Relaxed structures from a DFT study of Al on Hf's site next to a vacancy of O in HfO2 (P21/c); on the O site with 3 Hf at a mean 2.08 Å

They can include metastable forms, forms that only their symmetry keeps from distorting, and reference structures, such as a clean host or a free molecule. Many lattices were held, and may come from another functional. Learned potentials proposed many of the starting structures, and made any amorphous part.

A supercell with the defect (1 Al, 47 Hf and 95 O atoms, charge +2, net moment 1 μB), relaxed in HSE06:
143
Lattice="-4.2489 10.3633 -5.2169 4.2489 10.3633 5.2169 11.0918 -5.1816 -5.2374" pbc="T T T"
Al 7.567 5.551 -9.228
O 6.546 6.445 -7.93
O 6.568 3.745 -7.683
O 6.594 9.054 -7.741
O 3.431 6.099 -7.071
O 8.494 0.882 -7.048
O 8.465 11.201 -7.025
Hf 5.118 4.932 -6.767
Hf 5.046 10.197 -6.776
Hf 7.293 2.364 -6.333
Hf 2.234 7.567 -6.339
Hf 7.189 7.687 -6.276
O 8.995 3.574 -6.066
O 9.031 8.529 -6.138
O 9.027 -1.708 -6.02
O 3.899 3.484 -6.02
O 3.919 8.669 -6.018
O -1.244 8.743 -5.887
O 10.821 -3.884 -5.358
O 5.742 1.251 -5.358
O 10.849 1.266 -5.362
O 5.715 6.461 -5.355
O 10.895 11.643 -5.351
O 10.879 6.417 -5.348
O 0.61 6.465 -5.335
O 0.625 11.623 -5.329
O 5.743 11.616 -5.338
O 6.213 3.923 -5.101
O 1.127 9.104 -5.117
O 6.23 9.09 -5.124
O 8.148 6.699 -4.691
O 8.064 1.726 -4.451
O 2.922 6.884 -4.435
O -2.217 11.985 -4.39
O 2.943 12.075 -4.43
O 8.063 12.083 -4.423
Hf 9.774 -2.355 -4.167
Hf -0.372 7.864 -4.212
Hf 9.761 7.951 -4.18
Hf 4.652 2.795 -4.15
Hf 9.761 2.802 -4.144
Hf 4.619 7.974 -4.124
Hf -0.509 13.143 -4.133
Hf 4.659 13.185 -4.144
Hf 9.793 13.191 -4.124
Hf 6.865 0.225 -3.724
Hf 11.982 0.219 -3.711
Hf 1.791 5.352 -3.686
Hf 6.877 5.382 -3.723
Hf 12.016 5.398 -3.681
Hf 1.767 10.6 -3.723
Hf 6.878 10.601 -3.695
Hf 11.983 10.576 -3.704
Hf 6.889 15.769 -3.709
O 8.574 -0.86 -3.433
O 3.477 4.271 -3.385
O 8.577 4.271 -3.4
O 8.546 9.401 -3.447
O 3.435 9.472 -3.404
O 3.456 14.661 -3.385
O 8.6 14.695 -3.435
O -2.09 9.994 -3.071
O 10.423 6.517 -2.756
O 10.415 11.64 -2.755
O 5.298 1.334 -2.736
O 10.422 1.355 -2.741
O 0.232 6.476 -2.729
O 5.311 6.501 -2.738
O 0.131 11.657 -2.71
O 5.299 11.698 -2.73
O 5.324 16.88 -2.721
O 0.52 8.994 -2.554
O 5.789 -1.326 -2.512
O 0.673 3.827 -2.502
O 5.796 3.852 -2.494
O 10.906 3.855 -2.515
O 5.757 9.027 -2.512
O 10.902 9.019 -2.524
O 0.661 14.189 -2.497
O 5.789 14.217 -2.512
O 7.668 6.132 -1.911
O 2.517 0.894 -1.835
O 7.608 0.907 -1.84
O 2.522 6.03 -1.806
O 12.729 6.054 -1.822
O 2.457 11.216 -1.816
O 7.63 11.239 -1.849
O 2.514 16.475 -1.797
Hf 9.338 10.13 -1.555
Hf 4.216 15.326 -1.552
Hf 4.224 -0.205 -1.534
Hf 4.235 4.944 -1.51
Hf -0.894 4.964 -1.531
Hf 9.338 4.97 -1.548
Hf 4.21 10.146 -1.528
Hf -0.893 15.331 -1.54
Hf -0.739 10.117 -1.433
Hf 1.325 2.365 -1.098
Hf 6.434 2.396 -1.086
Hf 11.573 2.382 -1.083
Hf 1.353 7.506 -1.078
Hf 6.444 7.556 -1.099
Hf 11.555 7.564 -1.097
Hf 6.446 12.734 -1.099
Hf 1.344 12.756 -1.082
Hf 1.329 17.958 -1.053
O 3.027 3.443 -0.777
O 13.305 3.442 -0.821
O 8.134 3.507 -0.782
O 3.024 8.643 -0.806
O 8.133 8.673 -0.787
O 3.036 13.837 -0.802
O 4.882 6.437 -0.119
O 10.007 6.441 -0.13
O 4.867 11.626 -0.127
O 0.247 3.935 0.117
O 5.331 3.918 0.122
O 10.474 3.923 0.096
O 0.274 9.088 0.106
O 5.338 9.105 0.112
O 10.46 9.105 0.089
O 0.189 14.284 0.111
O 5.351 14.302 0.095
O 0.238 19.602 0.179
O 2.072 6.888 0.791
O 7.205 6.856 0.759
O 12.329 6.905 0.786
O 2.068 12.098 0.806
O 7.195 12.053 0.764
O 2.068 17.346 0.872
Hf 3.793 7.984 1.085
Hf 8.896 7.985 1.068
Hf 3.793 13.167 1.079
Hf 5.998 5.401 1.525
Hf 6.011 10.576 1.521
O 2.599 4.305 1.802
O 2.621 9.485 1.814
O 2.618 14.684 1.799
O 7.693 9.437 1.851
O 4.431 6.5 2.494
O 4.446 11.686 2.491
O 4.919 9.019 2.744
Hf 3.353 10.149 3.7
